Relaxed structures from a DFT study of Co(CO)3(NO) adsorbed on Si(100)-(2×1), with one H on each dimer atom

They can include metastable forms and reference structures, such as a clean host or a free molecule. Learned potentials proposed many of the starting structures, and made any amorphous part.

A slab (C3CoH24NO4Si56), relaxed in r2SCAN+rVV10 with the first 32 atoms held:
89
Lattice="10.8715 0 0 0 10.8715 0 0 0 31" pbc="T T F"
H 0.806 0.806 5.006
H 6.239 0.804 5
H 1.912 1.912 5.006
H 7.35 1.914 5
H 3.524 3.524 5.006
H 8.957 3.522 5
H 4.63 4.63 5.006
H 10.068 4.632 5
H 0.804 6.239 5
H 6.242 6.242 5.006
H 7.348 7.348 5.006
H 1.914 7.35 5
H 3.522 8.957 5
H 8.959 8.959 5.006
H 4.632 10.068 5
H 10.066 10.066 5.006
Si 0 0 5.928
Si 5.436 0 5.928
Si 2.718 2.718 5.928
Si 8.154 2.718 5.928
Si 0 5.436 5.928
Si 5.436 5.436 5.928
Si 2.718 8.154 5.928
Si 8.154 8.154 5.928
Si 4.077 1.359 7.287
Si 9.513 1.359 7.287
Si 1.359 4.077 7.287
Si 6.795 4.077 7.287
Si 4.077 6.795 7.287
Si 9.513 6.795 7.287
Si 1.359 9.513 7.287
Si 6.795 9.513 7.287
Si 8.132 0.022 8.644
Si 5.458 2.696 8.643
Si 10.849 2.741 8.644
Si 8.177 5.413 8.643
Si 2.693 5.461 8.643
Si 0.024 8.13 8.644
Si 5.412 8.177 8.644
Si 2.741 10.848 8.643
Si 1.359 1.358 9.918
Si 4.075 4.079 9.917
Si 6.795 6.795 9.917
Si 9.515 9.511 9.918
Si 6.795 1.359 10.081
Si 9.515 4.08 10.084
Si 1.359 6.796 10.087
Si 4.074 9.51 10.084
Si 2.716 2.72 11.232
Si 5.434 5.439 11.232
Si 8.156 8.151 11.234
Si 0.003 10.869 11.234
Si 8.155 2.719 11.479
Si 0.001 5.439 11.49
Si 2.716 8.153 11.491
Si 5.434 10.87 11.479
Si 9.588 1.285 12.718
Si 4 1.433 12.717
Si 1.433 4 12.729
Si 6.72 4.153 12.717
Si 4.155 6.721 12.73
Si 9.435 6.87 12.734
Si 6.869 9.437 12.718
Si 1.284 9.591 12.735
Si 2.211 0.516 13.941
Si 0.505 2.207 13.94
Si 4.939 3.215 13.935
Si 3.239 4.915 13.932
Si 7.64 5.942 13.941
Si 5.949 7.647 13.941
Si 10.351 8.674 13.941
Si 8.651 10.374 13.936
H 2.586 0.177 15.343
H 0.13 2.554 15.341
H 5.311 2.843 15.332
H 2.88 5.273 15.336
H 7.981 5.566 15.343
H 5.603 8.021 15.342
H 10.708 8.316 15.347
H 8.275 10.749 15.332
O 10.659 5.244 15.949
O 2.904 8.371 15.869
C 2.35 7.742 16.646
C 0.433 5.818 16.696
Co 1.452 6.75 17.817
C 2.681 5.549 18.301
O 3.468 4.783 18.611
N 0.675 7.549 19.017
O 0.115 8.117 19.847

A slab (C3CoH24NO4Si56), relaxed in r2SCAN+rVV10 with the first 32 atoms held:
89
Lattice="10.8715 0 0 0 10.8715 0 0 0 31" pbc="T T F"
H 0.806 0.806 5.006
H 6.239 0.804 5
H 1.912 1.912 5.006
H 7.35 1.914 5
H 3.524 3.524 5.006
H 8.957 3.522 5
H 4.63 4.63 5.006
H 10.068 4.632 5
H 0.804 6.239 5
H 6.242 6.242 5.006
H 7.348 7.348 5.006
H 1.914 7.35 5
H 3.522 8.957 5
H 8.959 8.959 5.006
H 4.632 10.068 5
H 10.066 10.066 5.006
Si 0 0 5.928
Si 5.436 0 5.928
Si 2.718 2.718 5.928
Si 8.154 2.718 5.928
Si 0 5.436 5.928
Si 5.436 5.436 5.928
Si 2.718 8.154 5.928
Si 8.154 8.154 5.928
Si 4.077 1.359 7.287
Si 9.513 1.359 7.287
Si 1.359 4.077 7.287
Si 6.795 4.077 7.287
Si 4.077 6.795 7.287
Si 9.513 6.795 7.287
Si 1.359 9.513 7.287
Si 6.795 9.513 7.287
Si 8.131 0.024 8.644
Si 5.46 2.695 8.643
Si 10.847 2.743 8.644
Si 8.178 5.412 8.644
Si 2.695 5.459 8.644
Si 0.023 8.13 8.643
Si 5.414 8.176 8.644
Si 2.74 10.85 8.643
Si 1.358 1.361 9.917
Si 4.078 4.077 9.917
Si 6.797 6.793 9.918
Si 9.513 9.512 9.917
Si 6.798 1.362 10.084
Si 9.513 4.078 10.087
Si 1.357 6.793 10.084
Si 4.077 9.513 10.081
Si 10.87 0.002 11.232
Si 2.717 2.721 11.232
Si 5.439 5.433 11.234
Si 8.157 8.151 11.234
Si 5.438 0.001 11.479
Si 8.155 2.721 11.49
Si 10.87 5.436 11.491
Si 2.717 8.152 11.479
Si 9.587 1.282 12.729
Si 4.004 1.435 12.717
Si 1.438 4.003 12.731
Si 6.719 4.152 12.734
Si 4.152 6.719 12.718
Si 9.439 6.873 12.735
Si 6.871 9.439 12.718
Si 1.283 9.587 12.717
Si 2.222 0.497 13.934
Si 0.522 2.197 13.932
Si 4.923 3.223 13.941
Si 3.233 4.929 13.941
Si 7.636 5.956 13.941
Si 5.935 7.656 13.936
Si 10.365 8.67 13.942
Si 8.66 10.361 13.94
H 2.594 0.125 15.332
H 0.163 2.554 15.336
H 5.266 2.847 15.342
H 2.889 5.303 15.342
H 7.994 5.598 15.347
H 5.559 8.032 15.332
H 10.741 8.33 15.344
H 8.285 10.709 15.341
O 7.947 2.542 15.941
O 0.2 5.652 15.881
C 8.594 3.108 16.693
C 10.519 5.02 16.656
Co 9.62 4.024 17.822
C 10.833 2.804 18.294
O 0.737 2.024 18.596
N 8.864 4.826 19.034
O 8.328 5.405 19.872

A slab (C3CoH24NO4Si56), relaxed in r2SCAN+rVV10 with the first 32 atoms held:
89
Lattice="10.8715 0 0 0 10.8715 0 0 0 31" pbc="T T F"
H 0.806 0.806 5.006
H 6.239 0.804 5
H 1.912 1.912 5.006
H 7.35 1.914 5
H 3.524 3.524 5.006
H 8.957 3.522 5
H 4.63 4.63 5.006
H 10.068 4.632 5
H 0.804 6.239 5
H 6.242 6.242 5.006
H 7.348 7.348 5.006
H 1.914 7.35 5
H 3.522 8.957 5
H 8.959 8.959 5.006
H 4.632 10.068 5
H 10.066 10.066 5.006
Si 0 0 5.928
Si 5.436 0 5.928
Si 2.718 2.718 5.928
Si 8.154 2.718 5.928
Si 0 5.436 5.928
Si 5.436 5.436 5.928
Si 2.718 8.154 5.928
Si 8.154 8.154 5.928
Si 4.077 1.359 7.287
Si 9.513 1.359 7.287
Si 1.359 4.077 7.287
Si 6.795 4.077 7.287
Si 4.077 6.795 7.287
Si 9.513 6.795 7.287
Si 1.359 9.513 7.287
Si 6.795 9.513 7.287
Si 8.131 0.024 8.643
Si 5.459 2.695 8.643
Si 10.848 2.742 8.644
Si 8.178 5.413 8.644
Si 2.694 5.459 8.643
Si 0.024 8.13 8.643
Si 5.413 8.177 8.644
Si 2.741 10.849 8.644
Si 1.359 1.36 9.919
Si 4.077 4.077 9.916
Si 6.796 6.794 9.919
Si 9.513 9.512 9.916
Si 6.796 1.361 10.082
Si 9.514 4.079 10.086
Si 1.357 6.793 10.085
Si 4.076 9.511 10.084
Si 2.718 2.72 11.233
Si 5.435 5.435 11.232
Si 8.156 8.153 11.234
Si -0.001 10.87 11.232
Si 5.437 0.001 11.48
Si 8.155 2.719 11.485
Si 0 5.436 11.492
Si 2.715 8.151 11.484
Si 9.589 1.281 12.725
Si 4.004 1.435 12.719
Si 1.44 4.001 12.731
Si 6.717 4.153 12.725
Si 4.15 6.715 12.724
Si 9.437 6.875 12.733
Si 6.871 9.439 12.72
Si 1.28 9.585 12.724
Si 2.219 0.499 13.937
Si 0.519 2.198 13.933
Si 4.932 3.22 13.944
Si 7.634 5.953 13.935
Si 5.935 7.654 13.937
Si 8.656 10.368 13.945
Si 3.232 4.925 13.951
Si 10.361 8.667 13.951
H 2.593 0.126 15.334
H 0.154 2.555 15.333
H 5.31 2.832 15.335
H 2.865 5.303 15.347
H 7.989 5.587 15.336
H 5.562 8.028 15.334
H 10.74 8.301 15.348
H 8.268 10.747 15.336
O 10.816 5.379 15.912
N 10.241 4.789 16.718
O 9.784 1.032 17.689
O 6.499 4.24 17.706
C 9.625 2.16 17.753
Co 9.404 3.928 17.83
C 7.631 4.108 17.763
C 9.756 4.279 19.544
O 9.999 4.52 20.632

A slab (C3CoH24NO4Si56), relaxed in r2SCAN+rVV10 with the first 32 atoms held:
89
Lattice="10.8715 0 0 0 10.8715 0 0 0 31" pbc="T T F"
H 0.806 0.806 5.006
H 6.239 0.804 5
H 1.912 1.912 5.006
H 7.35 1.914 5
H 3.524 3.524 5.006
H 8.957 3.522 5
H 4.63 4.63 5.006
H 10.068 4.632 5
H 0.804 6.239 5
H 6.242 6.242 5.006
H 7.348 7.348 5.006
H 1.914 7.35 5
H 3.522 8.957 5
H 8.959 8.959 5.006
H 4.632 10.068 5
H 10.066 10.066 5.006
Si 0 0 5.928
Si 5.436 0 5.928
Si 2.718 2.718 5.928
Si 8.154 2.718 5.928
Si 0 5.436 5.928
Si 5.436 5.436 5.928
Si 2.718 8.154 5.928
Si 8.154 8.154 5.928
Si 4.077 1.359 7.287
Si 9.513 1.359 7.287
Si 1.359 4.077 7.287
Si 6.795 4.077 7.287
Si 4.077 6.795 7.287
Si 9.513 6.795 7.287
Si 1.359 9.513 7.287
Si 6.795 9.513 7.287
Si 8.131 0.024 8.643
Si 5.459 2.695 8.643
Si 10.848 2.742 8.644
Si 8.178 5.412 8.644
Si 2.694 5.459 8.644
Si 0.023 8.13 8.644
Si 5.413 8.177 8.643
Si 2.741 10.849 8.644
Si 1.358 1.361 9.917
Si 4.076 4.077 9.917
Si 6.796 6.794 9.917
Si 9.512 9.512 9.917
Si 6.796 1.361 10.083
Si 9.515 4.079 10.086
Si 1.357 6.792 10.085
Si 4.076 9.512 10.082
Si 10.87 0.001 11.231
Si 2.717 2.72 11.234
Si 5.437 5.434 11.231
Si 8.155 8.152 11.234
Si 5.436 0 11.48
Si 8.156 2.72 11.485
Si 0 5.436 11.494
Si 2.716 8.152 11.482
Si 9.588 1.283 12.725
Si 4.003 1.435 12.72
Si 1.438 4 12.734
Si 6.719 4.152 12.726
Si 4.152 6.717 12.72
Si 9.436 6.874 12.734
Si 6.87 9.438 12.72
Si 1.282 9.588 12.72
Si 2.218 0.5 13.938
Si 0.515 2.199 13.94
Si 4.931 3.221 13.941
Si 3.236 4.925 13.943
Si 7.635 5.951 13.94
Si 5.936 7.653 13.938
Si 10.361 8.672 13.943
Si 8.656 10.367 13.941
H 2.592 0.124 15.334
H 0.144 2.554 15.342
H 5.295 2.845 15.338
H 2.887 5.301 15.344
H 7.99 5.579 15.343
H 5.559 8.028 15.334
H 10.737 8.323 15.344
H 8.281 10.731 15.338
O 0.122 5.56 15.619
N 10.492 5.054 16.525
O 7.786 2.356 16.64
C 8.53 3.093 17.091
Co 9.711 4.262 17.724
C 10.708 3.269 18.823
C 8.738 5.246 18.852
O 0.495 2.63 19.501
O 8.112 5.897 19.549

A slab (C3CoH24NO4Si56), relaxed in r2SCAN+rVV10 with the first 32 atoms held:
89
Lattice="10.8715 0 0 0 10.8715 0 0 0 31" pbc="T T F"
H 0.806 0.806 5.006
H 6.239 0.804 5
H 1.912 1.912 5.006
H 7.35 1.914 5
H 3.524 3.524 5.006
H 8.957 3.522 5
H 4.63 4.63 5.006
H 10.068 4.632 5
H 0.804 6.239 5
H 6.242 6.242 5.006
H 7.348 7.348 5.006
H 1.914 7.35 5
H 3.522 8.957 5
H 8.959 8.959 5.006
H 4.632 10.068 5
H 10.066 10.066 5.006
Si 0 0 5.928
Si 5.436 0 5.928
Si 2.718 2.718 5.928
Si 8.154 2.718 5.928
Si 0 5.436 5.928
Si 5.436 5.436 5.928
Si 2.718 8.154 5.928
Si 8.154 8.154 5.928
Si 4.077 1.359 7.287
Si 9.513 1.359 7.287
Si 1.359 4.077 7.287
Si 6.795 4.077 7.287
Si 4.077 6.795 7.287
Si 9.513 6.795 7.287
Si 1.359 9.513 7.287
Si 6.795 9.513 7.287
Si 8.128 0.024 8.645
Si 5.455 2.695 8.641
Si 10.861 2.714 8.64
Si 8.167 5.438 8.634
Si 2.696 5.459 8.641
Si 0.026 8.13 8.646
Si 5.423 8.175 8.649
Si 2.733 10.851 8.654
Si 4.072 4.074 9.915
Si 9.514 9.514 9.918
Si 1.336 1.324 9.967
Si 9.517 4.084 10.011
Si 6.812 6.819 9.954
Si 6.785 1.358 10.08
Si 1.37 6.799 10.083
Si 4.084 9.514 10.078
Si 2.722 2.704 11.236
Si 5.422 5.451 11.228
Si 8.198 8.177 11.286
Si 10.819 10.838 11.308
Si 8.137 2.787 11.406
Si 0.013 5.385 11.424
Si 2.727 8.17 11.485
Si 5.437 10.862 11.496
Si 3.989 1.42 12.739
Si 9.545 1.409 12.672
Si 1.447 3.999 12.717
Si 6.7 4.159 12.7
Si 4.16 6.732 12.733
Si 9.464 6.777 12.685
Si 6.887 9.448 12.768
Si 1.28 9.554 12.777
Si 0.49 2.234 13.938
Si 4.927 3.22 13.936
Si 3.232 4.933 13.94
Si 7.653 5.917 13.937
Si 8.282 0.003 14.032
Si 2.182 0.514 13.965
Si 5.962 7.636 13.964
Si 10.859 8.053 14.067
O 9.659 10.198 14.731
H 0.864 7.131 14.847
H 7.453 0.681 15.075
N 9.708 8.832 15.173
H 0.102 2.619 15.327
H 5.324 2.859 15.329
H 2.851 5.295 15.337
H 8.022 5.492 15.32
H 2.555 0.173 15.37
H 5.576 7.995 15.361
Co 8.961 8.292 16.7
C 10.017 6.922 17.064
O 10.693 6.078 17.435
C 8.809 9.855 17.494
C 7.626 7.588 17.596
O 6.728 7.124 18.131
O 8.8 10.843 18.07
